Relaxed structures from a DFT study of an ordered monolayer of the amine C6H7N (R-NH2 → RNH2*, R = phenyl) on bare monoclinic WO3(001)

They can include metastable forms, forms that only their symmetry keeps from distorting, and reference structures, such as a clean host or a free molecule. Many lattices were held, and may come from another functional. Learned potentials proposed many of the starting structures, and made any amorphous part.

A slab (12 C, 14 H, 2 N, 48 O and 16 W atoms), relaxed in rev-vdW-DF2 with the first 32 atoms held:
92
Lattice="5.1873 5.2081 0 -5.2289 5.2081 0 0 0 42" pbc="T T F"
O -1.098 1.441 1.007
O -0.805 6.32 1
O -2.29 4.812 2.746
O 2.88 4.854 2.699
W -1.08 6.256 2.661
W 4.048 6.331 2.661
O -4.856 5.127 2.781
O -2.564 7.489 2.782
O 0.109 2.528 3.24
O 0.368 5.108 3.168
O 2.628 7.508 3.171
O 0.051 7.768 3.194
W 1.564 3.659 3.407
W -3.744 3.763 3.408
O 4.067 5.947 4.964
O -1.424 6.228 4.975
O 1.916 3.687 5.095
O -3.694 4.072 5.104
W -1.072 1.102 6.664
O 0.459 2.131 6.727
O -2.209 2.538 6.728
O 0.05 4.708 6.725
W -1.014 6.202 6.665
O 0.395 7.387 6.666
O 2.626 5.152 7.223
O -2.19 7.699 7.233
O -0.018 9.959 7.222
W 1.601 3.622 7.293
W -3.709 3.694 7.293
O -2.533 5.107 7.284
O -0.984 1.367 8.868
O -0.675 6.237 8.857
O 1.193 3.599 9.012
O 1.506 8.456 9.002
O -2.048 4.617 10.637
O 3.106 4.663 10.571
O -4.638 5.12 10.648
W -1.055 6.203 10.579
W 4.228 6.154 10.595
O -2.57 7.278 10.606
O 2.675 7.232 11.13
O 0.016 7.743 11.13
O 0.079 2.488 11.203
W 1.566 3.616 11.182
O 0.518 5.159 11.154
W 1.597 8.749 11.178
O -1.441 6.166 12.742
O 4.237 5.765 12.787
O 1.99 3.56 12.896
O -3.517 3.9 12.909
W -0.998 6.165 14.434
W 4.306 6.035 14.546
O 0.529 7.208 14.543
O 0.623 1.963 14.625
O -1.978 2.412 14.595
O 0.107 4.63 14.608
W -3.453 3.479 15.122
W 1.623 3.539 15.145
O 2.737 5.06 15.064
O 0.138 9.774 15.066
O -2.372 5.04 15.202
O -2.017 7.604 15.155
O 1.245 3.511 16.831
O 1.73 8.281 16.801
N -0.814 1.201 16.93
H 0.208 1.228 17.127
H -1.173 2.154 17.076
H -2.518 6.478 17.279
H -0.938 4.776 17.744
H 0.128 9.272 17.738
C 3.787 5.536 17.93
N -3.137 6.301 18.072
C -0.789 9.552 18.254
H 2.132 6.85 18.382
H 1.855 1.996 18.493
C 2.633 5.912 18.624
C -1.473 4.611 18.686
C -2.61 5.377 18.992
H -0.113 3.078 19.331
C -1.278 8.748 19.284
H -0.745 7.828 19.544
C -1.004 3.656 19.587
C 2.15 5.101 19.652
C 2.806 3.916 19.991
C -3.249 5.177 20.227
H 1.254 5.408 20.197
H -4.148 5.756 20.464
H 2.436 3.293 20.811
C -1.645 3.454 20.811
C -2.766 4.228 21.126
H -1.279 2.7 21.511
H -3.28 4.084 22.079

A slab (12 C, 14 H, 2 N, 48 O and 16 W atoms), relaxed in rev-vdW-DF2 with the first 32 atoms held:
92
Lattice="5.1873 5.2081 0 -5.2289 5.2081 0 0 0 42" pbc="T T F"
O -1.098 1.441 1.007
O -0.805 6.32 1
O -2.29 4.812 2.746
O 2.88 4.854 2.699
W -1.08 6.256 2.661
W 4.048 6.331 2.661
O -4.856 5.127 2.781
O -2.564 7.489 2.782
O 0.109 2.528 3.24
O 0.368 5.108 3.168
O 2.628 7.508 3.171
O 0.051 7.768 3.194
W 1.564 3.659 3.407
W -3.744 3.763 3.408
O 4.067 5.947 4.964
O -1.424 6.228 4.975
O 1.916 3.687 5.095
O -3.694 4.072 5.104
W -1.072 1.102 6.664
O 0.459 2.131 6.727
O -2.209 2.538 6.728
O 0.05 4.708 6.725
W -1.014 6.202 6.665
O 0.395 7.387 6.666
O 2.626 5.152 7.223
O -2.19 7.699 7.233
O -0.018 9.959 7.222
W 1.601 3.622 7.293
W -3.709 3.694 7.293
O -2.533 5.107 7.284
O -0.984 1.367 8.868
O -0.675 6.237 8.857
O 1.192 3.583 9.011
O 1.51 8.449 8.999
O 3.118 4.645 10.531
O -2.034 4.597 10.629
O -4.629 5.117 10.615
W 4.227 6.137 10.588
W -1.039 6.186 10.594
O -2.565 7.252 10.605
O 0.547 5.143 11.13
O 2.678 7.225 11.136
O 0.023 7.74 11.116
O 0.089 2.475 11.212
W 1.578 3.589 11.156
W 1.603 8.746 11.156
O 4.231 5.742 12.747
O -1.344 6.123 12.758
O 2.055 3.55 12.863
O -3.546 3.934 12.883
O 0.67 1.925 14.543
O -1.97 2.463 14.487
O 0.174 4.539 14.477
W -0.871 6.059 14.473
W 4.261 6.128 14.482
O 0.6 7.21 14.451
W 1.762 3.457 15.038
W -3.529 3.551 15.041
O 2.737 5.086 15.025
O -2.389 5.041 15.118
O -1.935 7.612 15.088
O 0.104 9.811 15.084
O 1.318 3.448 16.731
O 1.715 8.277 16.723
N -0.913 1.429 16.848
N -0.303 6.038 16.824
H -1.503 2.273 16.895
H 0.549 5.461 16.87
H 0.056 1.752 16.999
H 0.007 7.01 16.976
H -2.504 7.322 17.644
H 0.34 9.645 17.681
C -1.183 5.633 17.901
C 3.874 5.755 17.923
C -2.291 6.421 18.219
C -0.564 9.859 18.25
H -0.007 3.904 18.43
H 2.137 6.925 18.44
C -0.893 4.497 18.664
C 2.733 6.043 18.681
C -3.095 6.079 19.305
C -0.905 9.061 19.341
H 1.28 1.505 19.559
H -0.269 8.21 19.601
C -1.71 4.158 19.745
C 2.394 5.232 19.766
C 3.19 4.137 20.105
C -2.812 4.948 20.073
H -1.473 3.271 20.338
H 1.505 5.469 20.355
H -3.45 4.684 20.919
H 2.928 3.505 20.956

A slab (6 C, 7 H, 1 N, 48 O and 16 W atoms), relaxed in rev-vdW-DF2 with the first 32 atoms held:
78
Lattice="5.1873 5.2081 0 -5.2289 5.2081 0 0 0 42" pbc="T T F"
O -1.098 1.441 1.007
O -0.805 6.32 1
O -2.29 4.812 2.746
O 2.88 4.854 2.699
W -1.08 6.256 2.661
W 4.048 6.331 2.661
O -4.856 5.127 2.781
O -2.564 7.489 2.782
O 0.109 2.528 3.24
O 0.368 5.108 3.168
O 2.628 7.508 3.171
O 0.051 7.768 3.194
W 1.564 3.659 3.407
W -3.744 3.763 3.408
O 4.067 5.947 4.964
O -1.424 6.228 4.975
O 1.916 3.687 5.095
O -3.694 4.072 5.104
W -1.072 1.102 6.664
O 0.459 2.131 6.727
O -2.209 2.538 6.728
O 0.05 4.708 6.725
W -1.014 6.202 6.665
O 0.395 7.387 6.666
O 2.626 5.152 7.223
O -2.19 7.699 7.233
O -0.018 9.959 7.222
W 1.601 3.622 7.293
W -3.709 3.694 7.293
O -2.533 5.107 7.284
O -0.984 1.367 8.868
O -0.675 6.237 8.857
O 1.193 3.594 9.012
O 1.5 8.445 8.999
O -2.054 4.606 10.614
O 3.106 4.666 10.56
O -4.64 5.109 10.631
W -1.058 6.18 10.577
W 4.236 6.154 10.595
O -2.563 7.275 10.614
O 0.518 5.148 11.147
O 2.684 7.232 11.139
O 0.016 7.725 11.147
O 0.096 2.477 11.215
W 1.58 3.613 11.179
W 1.585 8.736 11.178
O -1.46 6.105 12.737
O 4.243 5.743 12.781
O 2.018 3.59 12.893
O -3.533 3.914 12.901
W -1.08 6.178 14.442
W -0.937 0.961 14.511
O 0.172 2.454 14.464
O 2.712 7.279 14.529
O 0.47 5.109 14.592
O 0.036 7.676 14.613
W 1.608 3.617 15.119
O -4.708 5.074 15.1
O -2.497 7.253 15.124
W 1.601 8.741 15.132
O -2.04 4.681 15.15
O 3.096 4.737 15.174
N -1 1.507 16.843
O 1.126 3.593 16.788
O 1.599 8.286 16.8
H -0.454 2.38 16.923
H 3.205 6.967 17.032
C -0.528 0.571 17.837
H -3.76 6.606 17.884
H 2.756 4.765 17.997
C 3.791 4.809 18.341
C -4.434 5.843 18.284
C -3.987 4.935 19.243
C -0.977 9.107 19.294
H -2.952 4.987 19.59
H -1.663 8.354 19.689
C 0.34 9.168 19.751
H 0.697 8.456 20.498

A slab (6 C, 7 H, 1 N, 48 O and 16 W atoms), relaxed in rev-vdW-DF2 with the first 32 atoms held:
78
Lattice="5.1873 5.2081 0 -5.2289 5.2081 0 0 0 42" pbc="T T F"
O -1.098 1.441 1.007
O -0.805 6.32 1
O -2.29 4.812 2.746
O 2.88 4.854 2.699
W -1.08 6.256 2.661
W 4.048 6.331 2.661
O -4.856 5.127 2.781
O -2.564 7.489 2.782
O 0.109 2.528 3.24
O 0.368 5.108 3.168
O 2.628 7.508 3.171
O 0.051 7.768 3.194
W 1.564 3.659 3.407
W -3.744 3.763 3.408
O 4.067 5.947 4.964
O -1.424 6.228 4.975
O 1.916 3.687 5.095
O -3.694 4.072 5.104
W -1.072 1.102 6.664
O 0.459 2.131 6.727
O -2.209 2.538 6.728
O 0.05 4.708 6.725
W -1.014 6.202 6.665
O 0.395 7.387 6.666
O 2.626 5.152 7.223
O -2.19 7.699 7.233
O -0.018 9.959 7.222
W 1.601 3.622 7.293
W -3.709 3.694 7.293
O -2.533 5.107 7.284
O -0.984 1.367 8.868
O -0.675 6.237 8.857
O 1.189 3.577 9.011
O 1.519 8.446 8.999
O 3.109 4.645 10.532
O -2.031 4.604 10.639
O -4.628 5.104 10.619
W 4.23 6.125 10.573
W -1.028 6.192 10.598
O -2.555 7.258 10.622
O 0.54 5.136 11.138
O 2.694 7.22 11.145
O 0.039 7.733 11.131
O 0.092 2.454 11.226
W 1.573 3.58 11.177
W 1.622 8.744 11.175
O 4.237 5.652 12.721
O -1.364 6.13 12.782
O 2.028 3.559 12.885
O -3.51 3.919 12.903
W 4.285 6.032 14.428
O 0.568 7.255 14.45
O 0.19 4.602 14.522
W -0.912 6.132 14.506
O 0.603 1.933 14.617
O -1.969 2.369 14.573
W -3.475 3.504 15.106
W 1.67 3.491 15.125
O 2.795 5.06 15.122
O -2.015 7.597 15.1
O 0.137 9.821 15.117
O -2.353 4.989 15.176
O 1.224 3.509 16.794
N -0.364 6.078 16.834
O 1.694 8.213 16.771
H 0.499 6.64 16.912
H -0.095 5.101 17.021
C -1.305 6.531 17.832
H -0.508 8.54 17.889
H -2.289 4.611 17.982
C -2.261 5.645 18.332
C -1.261 7.853 18.286
C 3.053 3.072 19.247
C -3.178 6.086 19.287
H 3.089 4.106 19.599
C 2.091 2.195 19.75
H -3.921 5.387 19.677
H 1.374 2.537 20.498

A slab (6 C, 7 H, 1 N, 48 O and 16 W atoms), relaxed in rev-vdW-DF2 with the first 32 atoms held:
78
Lattice="5.1873 5.2081 0 -5.2289 5.2081 0 0 0 42" pbc="T T F"
O -1.098 1.441 1.007
O -0.805 6.32 1
O -2.29 4.812 2.746
O 2.88 4.854 2.699
W -1.08 6.256 2.661
W 4.048 6.331 2.661
O -4.856 5.127 2.781
O -2.564 7.489 2.782
O 0.109 2.528 3.24
O 0.368 5.108 3.168
O 2.628 7.508 3.171
O 0.051 7.768 3.194
W 1.564 3.659 3.407
W -3.744 3.763 3.408
O 4.067 5.947 4.964
O -1.424 6.228 4.975
O 1.916 3.687 5.095
O -3.694 4.072 5.104
W -1.072 1.102 6.664
O 0.459 2.131 6.727
O -2.209 2.538 6.728
O 0.05 4.708 6.725
W -1.014 6.202 6.665
O 0.395 7.387 6.666
O 2.626 5.152 7.223
O -2.19 7.699 7.233
O -0.018 9.959 7.222
W 1.601 3.622 7.293
W -3.709 3.694 7.293
O -2.533 5.107 7.284
O -0.984 1.367 8.868
O -0.675 6.237 8.857
O 1.189 3.594 9.011
O 1.501 8.448 8.999
O 3.102 4.662 10.549
O -2.055 4.608 10.623
O -4.641 5.11 10.638
W -1.061 6.188 10.577
W 4.229 6.15 10.594
O -2.569 7.274 10.607
O 0.515 5.151 11.147
O 2.679 7.23 11.137
O 0.012 7.729 11.141
O 0.089 2.479 11.217
W 1.571 3.613 11.173
W 1.587 8.739 11.18
O -1.459 6.118 12.742
O 4.235 5.732 12.77
O 2.022 3.59 12.885
O -3.532 3.904 12.907
W -1.006 6.12 14.431
W -0.848 0.876 14.513
O 0.644 1.984 14.534
O -2 2.402 14.536
O 0.501 7.211 14.521
O 0.139 4.625 14.571
W 1.681 3.552 15.108
O 2.776 5.062 15.105
O -2.02 7.586 15.118
W 1.699 8.667 15.128
O 0.154 9.807 15.089
O -2.357 4.997 15.224
N -0.867 1.393 16.846
O 1.242 3.469 16.788
O 1.728 8.155 16.779
H -0.308 2.258 16.928
H 3.341 6.862 17.04
C -0.395 0.445 17.828
H -3.634 6.495 17.898
H 2.894 4.625 17.966
C 3.928 4.67 18.315
C -4.303 5.72 18.282
C -3.854 4.801 19.23
C -0.838 8.958 19.257
H -2.822 4.856 19.583
H -1.519 8.194 19.637
C 0.478 9.022 19.72
H 0.836 8.302 20.458
